Relaxed structures: Mo0.75W0.25Te2 on ZrNCl

In the stack, the two sheets are strained by up to about 3% to share a cell.

The stack (Cl26Mo9N26Te24W3Zr26), relaxed in r2SCAN+rVV10:
114
Lattice="12.6419 0 0 6.321 10.9482 0 0 0 27.4556" pbc="T T F"
Cl 1.945 0.561 6.922
Cl 11.184 1.404 6.922
Cl 7.781 2.247 6.922
Cl 4.377 3.086 6.922
Cl 13.614 3.93 6.921
Cl 10.212 4.771 6.921
Cl 6.805 5.615 6.922
Cl 16.046 6.458 6.921
Cl 12.642 7.299 6.921
Cl 9.238 8.141 6.921
Cl 5.834 8.983 6.922
Cl 15.073 9.825 6.921
Cl 11.668 10.667 6.921
Zr 0 0 8.754
Zr 9.239 0.842 8.757
Zr 5.835 1.685 8.758
Zr 2.43 2.527 8.757
Zr 11.669 3.369 8.758
Zr 8.266 4.211 8.758
Zr 4.862 5.052 8.758
Zr 14.101 5.896 8.758
Zr 10.698 6.736 8.758
Zr 7.294 7.58 8.757
Zr 16.531 8.421 8.757
Zr 13.128 9.264 8.758
Zr 9.725 10.106 8.757
N 7.293 0.281 9.249
N 3.89 1.124 9.249
N 13.127 1.966 9.249
N 9.724 2.807 9.249
N 6.321 3.649 9.249
N 2.918 4.492 9.249
N 12.156 5.334 9.249
N 8.752 6.175 9.249
N 5.349 7.017 9.249
N 14.586 7.86 9.249
N 11.183 8.702 9.249
N 7.78 9.546 9.248
N 17.018 10.386 9.249
N 12.641 0.001 10.979
N 9.237 0.841 10.983
N 5.836 1.686 10.983
N 2.43 2.528 10.982
N 11.668 3.369 10.983
N 8.266 4.21 10.984
N 4.863 5.051 10.983
N 14.1 5.895 10.984
N 10.699 6.737 10.983
N 7.295 7.579 10.981
N 16.531 8.419 10.982
N 13.128 9.264 10.983
N 9.726 10.108 10.981
Zr 7.292 0.28 11.476
Zr 3.89 1.124 11.473
Zr 13.127 1.965 11.472
Zr 9.724 2.806 11.474
Zr 6.321 3.649 11.476
Zr 2.917 4.493 11.476
Zr 12.156 5.334 11.477
Zr 8.754 6.175 11.474
Zr 5.35 7.017 11.472
Zr 14.587 7.86 11.476
Zr 11.183 8.703 11.474
Zr 7.78 9.545 11.468
Zr 17.018 10.386 11.471
Cl 1.937 0.566 13.296
Cl 11.177 1.397 13.302
Cl 7.78 2.244 13.317
Cl 4.373 3.09 13.315
Cl 13.608 3.93 13.314
Cl 10.213 4.773 13.315
Cl 6.815 5.616 13.31
Cl 16.051 6.452 13.313
Cl 12.644 7.301 13.316
Cl 9.244 8.15 13.302
Cl 5.838 8.979 13.293
Cl 15.074 9.817 13.311
Cl 11.666 10.674 13.311
Te 2.423 0.166 16.911
Te 8.74 0.174 16.9
Te 5.578 1.992 16.896
Te 11.906 2 16.902
Te 2.421 3.819 16.899
Te 8.738 3.822 16.896
Te 5.57 5.645 16.898
Te 11.898 5.643 16.897
Te 8.734 7.462 16.907
Te 15.055 7.474 16.899
Te 5.573 9.298 16.912
Te 11.898 9.287 16.896
Mo 0.309 0.176 18.665
Mo 6.628 0.165 18.657
W 3.474 1.996 18.66
Mo 9.797 1.998 18.659
Mo 6.628 3.823 18.656
Mo 12.953 3.818 18.66
Mo 3.473 5.646 18.659
W 9.792 5.641 18.659
Mo 6.626 7.463 18.663
Mo 12.949 7.472 18.659
Mo 9.798 9.289 18.662
W 16.108 9.295 18.66
Te 2.42 0.171 20.419
Te 8.738 0.17 20.416
Te 5.578 1.995 20.416
Te 11.898 1.997 20.422
Te 2.419 3.819 20.418
Te 8.737 3.82 20.416
Te 5.577 5.642 20.42
Te 11.898 5.644 20.417
Te 8.738 7.465 20.419
Te 15.058 7.47 20.417
Te 5.575 9.294 20.42
Te 11.9 9.293 20.421
